Relaxed structures from a DFT study of rutile TiO2 with 2 Al for Ti and 1 O vacancy in 8 formula units; lowest arrangement found, (110) film clamped to the lattice of SnO2

They can include metastable forms, forms that only their symmetry keeps from distorting, and reference structures, such as a clean host or a free molecule. Many lattices were held, and may come from another functional. Learned potentials proposed many of the starting structures, and made any amorphous part.

A crystal, started in the rutile structure (2 Al, 15 O and 6 Ti atoms), relaxed in PBEsol while clamped as a (110) film:
23
Lattice="4.4811 4.2797 0.0378 4.6897 -4.6897 0 -4.6078 0.1826 -6.4428" pbc="T T T"
O 3.193 -1.567 -6.257
O 1.438 -3.227 -6.22
Ti 0.143 -0.284 -6.178
Al 2.144 1.987 -5.17
O 0.935 3.399 -5.122
Al 2.45 -2.472 -4.705
O 0.961 -0.969 -4.686
O -0.859 0.78 -4.74
O 3.564 0.848 -4.715
O 1.519 -3.279 -3.254
Ti 0.268 0.294 -3.252
O 1.467 1.581 -3.348
O 3.287 -1.546 -3.24
Ti 4.277 0.132 -3.227
O 3.523 0.984 -1.853
O 3.823 -3.846 -1.798
Ti 2.503 -2.507 -1.75
O 0.972 -0.875 -1.685
O 5.546 -1.227 -1.391
Ti 2.083 2.145 -1.195
O 3.271 -1.596 -0.122
O 5.943 0.969 -0.139
Ti 4.719 3.973 -0.034

A crystal, started in the rutile structure (2 Al, 15 O and 6 Ti atoms), relaxed in r2SCAN+rVV10 while clamped as a (110) film:
23
Lattice="4.4819 4.2935 0.0428 4.6764 -4.6763 0 -4.6029 0.1677 -6.4241" pbc="T T T"
O 1.442 -3.219 -6.216
O 3.187 -1.559 -6.237
Ti 0.124 -0.273 -6.179
Al 2.15 1.998 -5.142
O 0.935 3.415 -5.068
Al 2.437 -2.46 -4.695
O 0.946 -0.97 -4.685
O -0.866 0.791 -4.723
O 3.574 0.84 -4.716
O 1.511 -3.27 -3.253
O 1.485 1.57 -3.338
O 3.269 -1.54 -3.237
Ti 4.285 0.113 -3.218
Ti 0.265 0.293 -3.243
O 3.806 -3.833 -1.784
O 3.543 0.958 -1.817
Ti 2.465 -2.503 -1.742
O 0.961 -0.878 -1.672
O 5.541 -1.201 -1.409
Ti 2.101 2.154 -1.204
O 3.258 -1.579 -0.106
O 5.941 1.002 -0.119
Ti 4.709 4.004 -0.004

A crystal, started in the rutile structure (2 Al, 15 O and 6 Ti atoms), relaxed in LDA while clamped as a (110) film:
23
Lattice="4.4382 4.2296 0.0336 4.655 -4.6549 0 -4.5666 0.1926 -6.4015" pbc="T T T"
O 1.417 -3.186 -6.187
O 3.158 -1.55 -6.23
Ti 0.14 -0.27 -6.136
Al 2.134 1.963 -5.13
O 0.925 3.364 -5.094
Al 2.425 -2.445 -4.685
O 0.961 -0.961 -4.651
O -0.847 0.778 -4.717
O 3.539 0.822 -4.685
O 1.464 1.571 -3.312
O 1.518 -3.254 -3.235
O 3.267 -1.546 -3.223
Ti 4.254 0.108 -3.195
Ti 0.268 0.284 -3.223
O 3.805 -3.824 -1.78
O 3.494 0.964 -1.833
Ti 2.478 -2.48 -1.737
O 0.978 -0.876 -1.678
O 5.483 -1.212 -1.407
Ti 2.046 2.123 -1.212
O 3.247 -1.59 -0.121
O 5.898 0.947 -0.142
Ti 4.663 3.932 -0.038
